Relaxed structures from a DFT study of these cases:
- an In vacancy with added H near the interface of amorphous Al2O3 on amorphous In3GaZn2O8
- an In vacancy near the interface of amorphous Al2O3 on amorphous In3GaZn2O8

They can include metastable forms and reference structures, such as a clean host or a free molecule. Learned potentials proposed many of the starting structures, and made any amorphous part.

A periodic cell (Al52Ga10HIn29O158Zn20, charge -1, net moment 1 μB), relaxed in r2SCAN:
270
Lattice="11 0 0 0 11 0 0 0 26.1985" pbc="T T T"
O 0.314 10.074 0.208
O 7.525 9.478 0.252
In 8.214 3.524 0.398
O 5.518 7.166 0.615
In 2.533 3.752 0.663
Zn 6.931 0.247 0.823
Zn 3.567 0.356 0.779
O 9.2 5.194 0.996
Ga 5.708 5.277 1.056
In 3.446 7.47 1.114
In 9.387 9.127 1.094
O 5.942 3.191 1.153
O 1.298 7.738 1.156
O 3.832 5.229 1.427
In 0.073 6.026 1.423
O 9.155 2.253 1.701
Zn 0.031 2.379 1.653
O 3.255 9.692 1.745
O 3.268 2.043 1.917
Zn 1.318 9.757 1.967
O 1.014 3.962 2.273
O 5.844 0.125 2.43
O 9.454 7.492 2.393
O 0.851 0.779 2.615
O 8.849 10.545 2.572
Zn 8.446 5.742 2.715
In 5.307 2.128 2.813
O 6.514 5.657 2.751
O 3.943 7.286 3.163
Zn 4.144 5.22 3.439
Ga 2.33 1.554 3.497
Zn 8.868 2.772 3.523
Ga 10.281 0.067 3.616
O 0.588 6.507 3.597
O 0.243 9.434 3.628
In 4.29 9.492 3.57
O 7.159 2.007 3.921
O 9.448 4.546 4.011
Ga 10.217 7.733 4.1
O 4.729 3.557 4.207
O 6.159 8.961 4.225
In 7.261 10.748 4.155
O 3.609 0.435 4.275
In 0.665 4.437 4.33
Zn 2.32 7.139 4.292
O 10.069 1.588 4.59
In 6.427 6.922 4.594
O 2.666 5.31 4.834
O 1.805 2.607 4.911
O 8.556 7.183 4.99
O 2.945 8.755 5.189
Zn 1.183 9.516 5.387
O 8.963 10.257 5.469
In 6.341 2.932 5.627
O 6.874 5.045 5.683
O 10.879 8.113 5.869
O 6.394 0.56 5.99
Zn 4.338 0.576 6.074
In 8.98 5.046 6.066
O 5.11 6.91 6.235
In 3.18 3.965 6.252
O 0.135 4.886 6.309
In 9.2 1.126 6.47
Zn 1.235 1.632 6.557
O 4.56 2.449 6.655
O 8.173 3.011 6.73
In 8.945 8.486 6.798
O 1.232 10.7 6.857
Zn 0.421 6.612 7.086
In 3.896 8.304 7.088
Zn 5.88 5.521 7.353
O 10.665 2.021 7.542
O 9.416 6.502 7.62
O 4.336 10.331 7.58
O 2.167 2.886 7.767
O 7.175 8.805 7.806
O 1.79 7.83 7.869
In 6.437 10.832 8.021
O 4.195 4.79 8.129
Ga 0.994 9.553 8.253
O 8.382 0.605 8.351
In 4.036 2.643 8.78
In 7.806 2.858 8.844
O 10.213 9.265 8.768
O 6.939 4.884 8.863
O 5.988 1.783 8.955
In 0.441 3.071 9.128
O 4.402 8.011 9.134
Zn 8.734 5.648 9.221
O 9.511 3.897 9.704
In 6.566 8.124 9.684
Zn 2.255 7.553 9.837
O 1.864 9.696 9.884
In 4.031 10.046 9.94
O 3.412 1.043 9.971
In 9.331 0.145 10.126
In 4.673 5.447 10.148
O 6.159 10.145 10.15
O 8.538 7.28 10.305
Ga 10.163 8.146 10.316
O 10.944 1.373 10.385
O 1.891 3.804 10.414
O 0.467 6.947 10.596
Zn 1.653 0.57 10.667
O 4.661 3.405 10.76
O 7.997 1.728 10.851
Zn 5.982 1.754 10.946
O 3.096 6.412 11.063
O 6.087 6.67 11.063
O 9.88 9.605 11.496
Ga 3.06 2.978 11.695
In 9.294 2.989 11.823
In 1.429 5.413 11.867
Zn 7.839 6.378 11.966
O 3.797 9.72 12.09
O 2.176 1.479 12.326
O 10.922 3.984 12.434
H 5.423 7.111 12.448
O 8.05 4.597 12.586
O 5.346 1.434 12.724
O 2.961 4.292 12.954
Zn 5.143 10.581 13.035
O 10.024 1.433 13.279
O 8.428 7.811 13.262
Ga 9.821 9.068 13.273
O 5.413 7.064 13.446
In 2.437 9.261 13.537
Ga 0.863 1.456 13.574
O 0.511 8.362 13.723
Zn 4.197 5.4 13.847
O 0.812 5.7 14.029
O 3.267 7.331 14.083
Ga 5.823 2.339 14.213
Al 10.959 4.211 14.166
O 5.734 4.16 14.254
Al 7.593 4.33 14.269
O 1.349 10.894 14.43
O 7.667 2.515 14.478
In 6.875 8.179 14.563
O 6.174 10.181 14.582
O 0.885 2.854 14.778
O 9.403 10.004 14.813
O 9.428 4.519 15.047
Al 0.651 7.101 14.973
In 9.111 1.14 15.17
O 7.307 5.81 15.407
O 2.989 9.314 15.672
O 5.192 1.557 15.825
O 10.098 7.285 15.84
O 3.996 5.741 15.983
Al 3.565 7.594 15.973
Al 8.971 5.943 16.052
O 5.509 7.636 16.08
Al 1.737 10.484 16.138
O 1.838 6.849 16.23
Al 6.059 10.997 16.16
Al 9.657 9.004 16.271
O 2.903 3.447 16.438
Al 5.715 5.79 16.425
Al 1.204 2.614 16.541
O 7.981 8.505 16.593
O 7.713 0.405 16.69
O 10.33 2.017 16.715
Al 2.377 5.138 16.666
O 1.976 1.056 16.848
Al 4.471 2.824 16.928
O 0.232 9.694 16.895
O 0.548 4.287 17.072
O 5.706 4.116 17.222
Al 9.745 3.539 17.424
O 5.429 9.861 17.376
Al 6.486 8.279 17.506
O 8.855 5.124 17.602
O 7.998 2.853 17.842
O 3.758 7.763 17.907
O 6.581 6.358 18
Al 7.212 4.414 18.149
Al 7.847 1.178 18.287
O 2.542 10.233 18.256
O 4.184 1.938 18.415
O 2.474 5.301 18.442
Al 4.042 9.412 18.368
Al 0.777 9.607 18.636
Al 2.5 1.087 18.678
O 1.378 2.533 18.779
Al 2.62 6.949 18.968
Al 1.041 4.356 19.052
O 6.437 0.577 19.182
O 10.153 3.467 19.218
O 1.246 7.993 19.166
O 9.263 0.851 19.321
O 6.758 8.541 19.254
O 10.077 9.08 19.251
Al 10.83 1.82 19.522
O 10.978 5.745 19.462
O 0.708 0.175 19.561
Al 7.148 6.805 19.702
O 7.442 4.718 19.904
Al 10.596 7.437 19.912
Al 5.027 1.532 19.956
Al 9.376 5.028 19.961
O 8.856 6.803 20.051
O 4.484 9.37 20.158
Al 6.33 10.001 20.301
Al 9.425 10.345 20.253
O 3.29 0.889 20.403
O 3.358 6.789 20.561
O 1.781 4.299 20.892
O 5.862 6.397 20.878
O 5.839 2.838 20.962
O 7.922 10.208 21.08
O 0.383 1.889 21.268
Al 6.072 4.641 21.325
Al 4.762 7.775 21.307
Al 0.897 0.178 21.447
O 5.51 0.373 21.395
Al 3.736 10.497 21.486
O 9.774 4.64 21.648
Al 2.874 5.49 21.641
O 0.087 7.434 21.629
O 2.026 9.822 21.557
O 10.354 10.396 21.737
O 6.113 8.787 21.983
Al 1.308 3.089 22.082
O 4.298 4.578 22.212
Al 6.439 1.69 22.299
Al 1.641 8.151 22.396
Al 0.045 5.758 22.532
O 3.563 8.269 22.596
O 8.103 2.284 22.687
Al 7.5 9.573 22.668
O 7.118 4.851 22.835
O 1.822 6.297 22.807
O 2.701 2.406 23.004
Al 8.748 4.074 22.974
O 0.582 4.036 23.337
O 3.923 10.91 23.303
O 0.951 0.41 23.441
Al 10.396 10 23.438
Al 4.075 3.399 23.519
O 8.921 8.901 23.486
O 6.974 0.084 23.576
O 5.523 2.388 23.689
O 9.772 5.892 23.792
Al 2.587 0.853 23.88
O 0.687 8.801 23.866
O 4.937 6.427 24.085
Al 6.487 5.761 24.241
Al 4.084 7.901 24.222
Al 8.47 1.486 24.261
Al 9.188 7.382 24.437
Al 5.353 10.798 24.359
O 9.769 0.318 24.574
O 9.28 3.351 24.596
O 7.488 7.114 24.848
O 5.329 9.093 24.822
Al 0.012 3.846 24.973
O 3.948 3.389 25.302
Al 0.472 0.61 25.366
O 2.76 8.051 25.353
O 2.294 0.627 25.56
Al 5.625 2.583 25.602
O 6.536 4.605 25.579
Al 0.963 8.41 25.634
O 7.401 1.783 25.658
O 5.131 0.762 25.834
O 10.205 7.782 25.811
Al 6.495 8.217 25.838
O 0.391 2.327 25.872
O 0.972 4.95 25.969

A periodic cell (Al52Ga10HIn29O158Zn20, charge +2, net moment 2 μB), relaxed in r2SCAN:
270
Lattice="11 0 0 0 11 0 0 0 26.1985" pbc="T T T"
O 7.529 9.487 0.244
O 0.321 10.078 0.212
In 8.241 3.526 0.392
O 5.54 7.158 0.628
In 2.546 3.764 0.651
Zn 6.939 0.252 0.822
Zn 3.584 0.366 0.775
O 9.214 5.189 1.023
Ga 5.72 5.269 1.062
In 3.468 7.47 1.114
In 9.394 9.139 1.056
O 5.964 3.207 1.173
O 1.321 7.751 1.169
O 3.842 5.231 1.44
In 0.074 6.057 1.397
Zn 0.046 2.439 1.625
O 9.178 2.251 1.714
O 3.265 9.701 1.74
O 3.288 2.059 1.925
Zn 1.331 9.73 1.955
O 1.036 3.984 2.284
O 5.848 0.142 2.441
O 9.429 7.517 2.379
O 8.83 10.56 2.537
O 0.864 0.805 2.571
Zn 8.444 5.76 2.712
In 5.311 2.149 2.819
O 6.512 5.639 2.777
O 3.935 7.294 3.182
Zn 4.082 5.21 3.433
Ga 10.301 0.12 3.48
Ga 2.332 1.561 3.476
Zn 8.854 2.766 3.516
O 0.558 6.529 3.604
O 0.214 9.461 3.614
In 4.262 9.502 3.565
O 7.149 2.016 3.966
O 9.424 4.53 4.027
Ga 10.187 7.757 4.072
In 7.246 10.729 4.112
O 3.596 0.44 4.282
O 4.691 3.561 4.251
In 0.632 4.462 4.316
Zn 2.299 7.151 4.288
O 6.115 8.976 4.261
In 6.362 6.923 4.531
O 10.06 1.543 4.59
O 2.616 5.309 4.837
O 1.769 2.595 4.903
O 8.511 7.131 4.957
O 2.86 8.802 5.19
Zn 1.094 9.55 5.378
O 8.877 10.175 5.463
In 6.315 2.94 5.65
O 6.821 5.052 5.774
O 10.82 8.106 5.872
O 6.42 0.54 6.024
In 8.947 5.054 6.043
Zn 4.361 0.534 6.051
O 4.954 6.928 6.11
In 3.162 3.889 6.173
O 0.1 4.862 6.33
In 9.122 1.032 6.386
Zn 1.123 1.641 6.503
O 4.542 2.389 6.657
In 8.857 8.421 6.734
O 8.142 2.991 6.772
O 1.028 10.724 6.872
Zn 0.38 6.602 7.06
In 3.819 8.325 7.052
Zn 5.721 5.63 7.283
O 10.534 2.118 7.471
O 9.355 6.475 7.636
O 4.29 10.333 7.621
O 2.121 2.808 7.74
O 7.105 8.732 7.754
O 1.738 7.826 7.867
In 6.434 10.741 8.009
O 4.164 4.717 8.091
Ga 0.935 9.527 8.249
O 8.431 0.464 8.335
In 4.057 2.613 8.724
In 8.005 2.534 8.826
O 10.189 9.216 8.85
O 6.051 1.768 8.956
O 6.588 5.782 9.006
In 0.417 3.097 9.079
O 4.275 7.96 9.146
Zn 8.601 5.628 9.195
In 6.541 7.939 9.599
O 9.378 3.892 9.671
Zn 2.332 7.503 9.795
O 1.879 9.723 9.842
In 4.025 10.068 9.929
O 3.421 1.129 10.072
In 4.721 5.41 10.138
O 6.132 9.997 10.098
In 9.372 10.998 10.142
O 10.913 1.357 10.258
Ga 10.188 8.052 10.342
O 1.886 3.732 10.379
O 8.547 7.216 10.398
Zn 1.591 0.531 10.613
O 0.564 6.908 10.554
O 4.71 3.389 10.721
O 8.041 1.601 10.87
Zn 6.018 1.782 10.946
O 3.147 6.355 11.077
O 6.009 6.762 11.371
O 9.958 9.528 11.536
Ga 3.087 2.768 11.552
In 1.464 5.323 11.804
In 9.243 2.946 11.866
H 5.385 7.192 11.999
Zn 7.907 6.381 12.064
O 3.771 9.752 12.086
O 2.113 1.345 12.309
O 10.856 4.032 12.385
O 7.947 4.548 12.537
O 5.371 1.384 12.707
O 2.92 4.082 12.855
Zn 5.181 10.521 13.038
O 10.02 1.409 13.269
O 8.429 7.817 13.324
Ga 9.853 9.057 13.309
O 5.057 7.738 13.471
In 2.345 9.507 13.493
Ga 0.841 1.477 13.583
O 0.58 8.372 13.691
O 0.932 5.703 13.98
O 3.867 7.566 14.011
Al 10.975 4.26 14.117
Ga 5.921 2.214 14.217
O 5.727 4.037 14.283
Al 7.584 4.312 14.253
Zn 3.867 4.555 14.348
O 7.738 2.497 14.452
O 1.283 10.959 14.537
O 6.229 10.255 14.611
O 0.91 2.907 14.729
In 6.996 8.301 14.695
O 9.411 9.974 14.845
O 9.426 4.594 14.92
Al 0.691 7.106 14.934
In 9.154 1.12 15.199
O 7.29 5.834 15.337
O 3.001 9.308 15.556
O 10.14 7.29 15.799
O 5.24 1.557 15.855
O 4.037 5.782 15.921
Al 8.978 5.96 15.987
Al 3.649 7.649 16.028
O 1.928 6.898 16.136
O 5.57 7.664 16.113
Al 6.103 0.018 16.227
Al 1.812 10.505 16.224
O 3.004 3.531 16.275
Al 9.726 9 16.322
Al 5.765 5.827 16.438
Al 1.223 2.651 16.499
O 8.043 8.498 16.648
O 7.769 0.407 16.72
O 10.377 2.071 16.679
Al 2.34 5.188 16.686
O 2.051 1.132 16.829
Al 4.527 2.847 16.935
O 0.281 9.705 16.914
O 0.622 4.337 17.002
O 5.747 4.153 17.207
O 5.462 9.853 17.394
Al 9.766 3.549 17.451
O 8.87 5.119 17.514
Al 6.538 8.281 17.572
O 8.031 2.856 17.857
O 3.787 7.786 17.906
O 6.625 6.38 18.008
O 2.582 10.241 18.137
Al 7.253 4.426 18.157
Al 7.885 1.186 18.325
O 4.208 2.003 18.421
O 2.516 5.329 18.436
Al 4.082 9.434 18.413
Al 2.526 1.123 18.684
Al 0.812 9.624 18.658
O 1.416 2.583 18.753
Al 2.671 6.966 19.006
Al 1.099 4.38 19.111
O 6.457 0.582 19.177
O 10.197 3.492 19.213
O 1.299 8.014 19.172
O 9.323 0.857 19.323
O 6.802 8.547 19.298
O 10.121 9.101 19.256
O 0.016 5.762 19.448
O 0.807 0.216 19.529
Al 10.88 1.839 19.528
Al 7.195 6.8 19.739
O 7.499 4.745 19.899
Al 10.64 7.452 19.927
Al 5.061 1.55 19.962
Al 9.422 5.046 20.003
O 8.907 6.819 20.059
O 4.509 9.373 20.17
Al 6.356 10.008 20.345
Al 9.444 10.35 20.269
O 3.341 0.876 20.367
O 3.41 6.788 20.58
O 1.823 4.317 20.899
O 5.904 6.399 20.898
O 5.882 2.852 20.959
O 7.951 10.239 21.104
O 0.432 1.908 21.255
Al 4.806 7.774 21.346
O 5.539 0.389 21.402
Al 6.094 4.645 21.353
Al 0.937 0.197 21.464
O 2.059 9.836 21.545
Al 3.769 10.505 21.504
O 0.133 7.439 21.635
O 9.823 4.64 21.667
Al 2.916 5.503 21.674
O 10.399 10.404 21.726
O 6.147 8.811 21.988
Al 1.345 3.101 22.096
O 4.334 4.579 22.224
Al 6.47 1.703 22.309
Al 1.677 8.169 22.41
Al 0.09 5.77 22.563
O 3.593 8.294 22.603
O 8.136 2.287 22.692
Al 7.534 9.587 22.694
O 7.155 4.855 22.843
O 1.864 6.315 22.828
O 2.738 2.408 22.998
Al 8.779 4.07 22.984
O 0.631 4.054 23.345
O 3.952 10.923 23.311
O 0.98 0.428 23.427
Al 10.429 10.012 23.435
Al 4.105 3.401 23.53
O 8.96 8.906 23.489
O 7.004 0.095 23.596
O 5.555 2.397 23.697
O 9.809 5.894 23.807
Al 2.614 0.862 23.889
O 0.721 8.82 23.87
O 4.975 6.448 24.063
Al 6.516 5.764 24.247
Al 4.106 7.91 24.23
Al 8.484 1.477 24.266
Al 9.214 7.383 24.441
Al 5.378 10.807 24.375
O 9.799 0.325 24.573
O 9.309 3.36 24.605
O 5.345 9.1 24.833
O 7.517 7.117 24.858
Al 0.035 3.864 24.971
O 3.97 3.395 25.31
Al 0.49 0.62 25.372
O 2.78 8.045 25.36
O 2.308 0.623 25.564
Al 5.652 2.598 25.609
O 6.548 4.601 25.583
Al 0.991 8.417 25.632
O 7.425 1.792 25.67
O 5.154 0.776 25.847
O 10.24 7.768 25.816
Al 6.51 8.214 25.84
O 0.426 2.344 25.868
O 0.986 4.966 25.975

A periodic cell (Al52Ga10HIn29O158Zn20), relaxed in r2SCAN:
270
Lattice="11 0 0 0 11 0 0 0 26.1985" pbc="T T T"
O 7.534 9.486 0.241
O 0.327 10.078 0.205
In 8.231 3.533 0.387
O 5.53 7.158 0.619
In 2.538 3.749 0.661
Zn 6.973 0.26 0.842
Zn 3.588 0.36 0.784
O 9.213 5.197 1
Ga 5.709 5.266 1.063
In 3.456 7.467 1.116
In 9.397 9.135 1.071
O 5.947 3.198 1.163
O 1.31 7.745 1.161
O 3.833 5.226 1.434
In 0.08 6.038 1.411
Zn 0.03 2.396 1.648
O 9.155 2.256 1.702
O 3.258 9.696 1.743
O 3.265 2.049 1.926
Zn 1.322 9.748 1.966
O 1.013 3.967 2.276
O 5.848 0.149 2.424
O 9.434 7.505 2.375
O 8.826 10.568 2.531
O 0.845 0.782 2.604
Zn 8.445 5.752 2.706
In 5.298 2.144 2.821
O 6.515 5.644 2.758
O 3.923 7.284 3.171
Zn 4.088 5.213 3.445
Ga 2.319 1.554 3.498
Zn 8.836 2.772 3.512
Ga 10.267 0.082 3.56
O 0.561 6.511 3.593
O 0.207 9.438 3.611
In 4.254 9.486 3.579
O 7.135 2.02 3.961
O 9.417 4.536 4.017
Ga 10.19 7.736 4.078
In 7.233 10.745 4.13
O 4.696 3.563 4.23
O 6.132 8.969 4.211
O 3.61 0.442 4.271
In 0.63 4.44 4.322
Zn 2.298 7.134 4.303
In 6.383 6.922 4.543
O 10.05 1.578 4.578
O 2.613 5.293 4.834
O 1.76 2.592 4.915
O 8.52 7.152 4.955
O 2.866 8.788 5.174
Zn 1.105 9.532 5.384
O 8.928 10.222 5.423
In 6.297 2.95 5.653
O 6.83 5.067 5.744
O 10.824 8.097 5.867
O 6.408 0.537 6.015
Zn 4.344 0.545 6.064
In 8.946 5.043 6.057
O 4.944 6.919 6.077
In 3.134 3.918 6.232
O 0.096 4.874 6.312
In 9.15 1.078 6.408
Zn 1.121 1.643 6.554
O 4.528 2.402 6.653
In 8.883 8.446 6.743
O 8.109 3.004 6.768
O 1.066 10.711 6.863
Zn 0.373 6.598 7.084
In 3.828 8.303 7.06
Zn 5.732 5.638 7.278
O 10.528 2.091 7.541
O 9.353 6.474 7.637
O 4.301 10.311 7.584
O 7.123 8.745 7.729
O 2.127 2.821 7.767
O 1.741 7.826 7.854
In 6.429 10.75 8.013
O 4.159 4.735 8.078
O 8.423 0.462 8.332
Ga 0.944 9.537 8.251
In 8.02 2.544 8.83
In 4.051 2.63 8.751
O 10.185 9.224 8.83
O 6.061 1.801 8.953
O 6.585 5.785 9.004
In 0.423 3.066 9.115
O 4.348 7.944 9.113
Zn 8.592 5.635 9.21
In 6.541 7.943 9.593
O 9.375 3.903 9.691
Zn 2.252 7.545 9.813
O 1.871 9.703 9.845
In 4.038 10.02 9.917
O 3.477 1.06 9.997
In 9.399 0.024 10.137
In 4.668 5.493 10.124
O 6.152 10.009 10.086
O 10.96 1.338 10.327
Ga 10.148 8.072 10.342
O 1.877 3.796 10.383
O 8.511 7.241 10.386
O 0.472 6.893 10.56
Zn 1.688 0.548 10.656
O 4.678 3.436 10.727
O 8.047 1.602 10.869
Zn 5.977 1.75 10.932
O 3.093 6.417 11.07
O 6 6.764 11.393
O 9.937 9.536 11.539
Ga 3.073 2.943 11.633
In 1.417 5.381 11.815
In 9.257 2.937 11.868
Zn 7.884 6.399 12.061
H 5.469 7.225 12.123
O 3.692 9.863 12.055
O 2.154 1.485 12.299
O 10.882 3.989 12.401
O 8.012 4.573 12.558
O 5.374 1.381 12.703
O 2.923 4.242 12.912
Zn 5.146 10.498 13.055
O 10.045 1.41 13.294
Ga 9.863 9.055 13.313
O 8.448 7.808 13.352
O 5.133 7.915 13.421
In 2.455 9.262 13.523
Ga 0.888 1.441 13.586
O 0.571 8.334 13.72
Zn 4.09 5.17 14.001
O 0.859 5.692 13.992
O 3.875 7.376 13.987
Al 10.979 4.211 14.132
Ga 5.856 2.289 14.187
O 5.736 4.128 14.21
Al 7.6 4.319 14.255
O 1.382 10.887 14.445
O 7.693 2.511 14.462
In 6.913 8.304 14.629
O 6.261 10.308 14.603
O 0.907 2.863 14.762
O 9.449 9.994 14.843
O 9.439 4.548 14.982
Al 0.666 7.074 14.966
In 9.137 1.137 15.19
O 7.304 5.804 15.377
O 3.034 9.278 15.602
O 5.229 1.59 15.837
O 10.137 7.274 15.849
O 4.058 5.736 15.977
Al 8.98 5.943 16.016
Al 3.673 7.607 15.983
O 1.945 6.854 16.119
O 5.577 7.64 16.123
Al 6.102 0.048 16.204
Al 1.806 10.477 16.152
Al 9.716 8.999 16.304
O 2.945 3.472 16.408
Al 1.237 2.628 16.527
Al 5.776 5.806 16.464
O 8.034 8.515 16.621
O 7.764 0.42 16.723
O 10.366 2.04 16.709
Al 2.393 5.149 16.67
O 2.017 1.073 16.831
Al 4.507 2.847 16.935
O 0.292 9.682 16.896
O 0.591 4.313 17.049
O 5.751 4.131 17.235
Al 9.782 3.548 17.44
O 5.471 9.867 17.381
Al 6.548 8.293 17.545
O 8.879 5.12 17.561
O 8.04 2.855 17.87
O 3.796 7.771 17.902
O 6.635 6.37 18.023
Al 7.258 4.414 18.169
O 2.59 10.229 18.192
Al 7.891 1.186 18.321
O 4.216 1.956 18.414
O 2.506 5.324 18.434
Al 4.091 9.418 18.387
Al 0.823 9.614 18.637
Al 2.53 1.094 18.671
O 1.417 2.552 18.76
Al 2.67 6.96 18.985
Al 1.081 4.368 19.066
O 6.47 0.58 19.19
O 10.199 3.48 19.221
O 1.293 8.002 19.166
O 10.121 9.091 19.246
O 9.317 0.852 19.334
O 6.804 8.55 19.283
O 0.784 0.192 19.54
Al 10.878 1.827 19.521
O 0.013 5.755 19.456
Al 7.193 6.806 19.73
O 7.493 4.73 19.917
Al 10.639 7.446 19.917
Al 5.057 1.539 19.958
Al 9.42 5.038 19.987
O 8.902 6.814 20.064
O 4.517 9.37 20.165
Al 6.362 10.008 20.329
Al 9.453 10.34 20.262
O 3.33 0.88 20.386
O 3.403 6.788 20.57
O 1.816 4.307 20.89
O 5.902 6.4 20.894
O 5.872 2.845 20.96
O 7.956 10.223 21.098
O 0.427 1.894 21.259
Al 6.099 4.643 21.341
Al 4.8 7.775 21.33
Al 0.939 0.184 21.448
O 5.538 0.382 21.402
Al 3.769 10.501 21.495
O 0.129 7.437 21.63
O 2.062 9.826 21.551
O 9.816 4.639 21.661
Al 2.909 5.494 21.653
O 10.4 10.393 21.728
O 6.146 8.801 21.989
Al 1.34 3.095 22.085
O 4.329 4.578 22.216
Al 6.463 1.7 22.306
Al 1.675 8.159 22.404
Al 0.083 5.764 22.549
O 3.593 8.278 22.602
O 8.129 2.286 22.69
Al 7.532 9.582 22.687
O 7.15 4.853 22.843
O 1.858 6.303 22.816
O 2.732 2.406 22.999
Al 8.776 4.072 22.98
O 0.62 4.042 23.342
O 3.951 10.916 23.308
O 0.98 0.416 23.434
Al 10.431 10.008 23.434
Al 4.099 3.403 23.526
O 8.957 8.905 23.487
O 7.001 0.09 23.591
O 5.549 2.397 23.693
O 9.802 5.896 23.797
Al 2.614 0.858 23.886
O 0.719 8.809 23.867
O 4.965 6.433 24.072
Al 6.512 5.763 24.247
Al 4.104 7.901 24.23
Al 8.483 1.478 24.263
Al 9.21 7.384 24.438
Al 5.377 10.8 24.373
O 9.796 0.323 24.569
O 9.305 3.357 24.599
O 5.344 9.093 24.829
O 7.511 7.118 24.852
Al 0.034 3.852 24.973
O 3.962 3.392 25.306
Al 0.493 0.616 25.369
O 2.777 8.044 25.357
O 2.313 0.629 25.564
Al 5.64 2.585 25.609
O 6.547 4.604 25.583
Al 0.985 8.414 25.634
O 7.42 1.789 25.663
O 5.146 0.77 25.839
O 10.23 7.778 25.81
Al 6.509 8.215 25.844
O 0.414 2.334 25.875
O 0.987 4.958 25.97
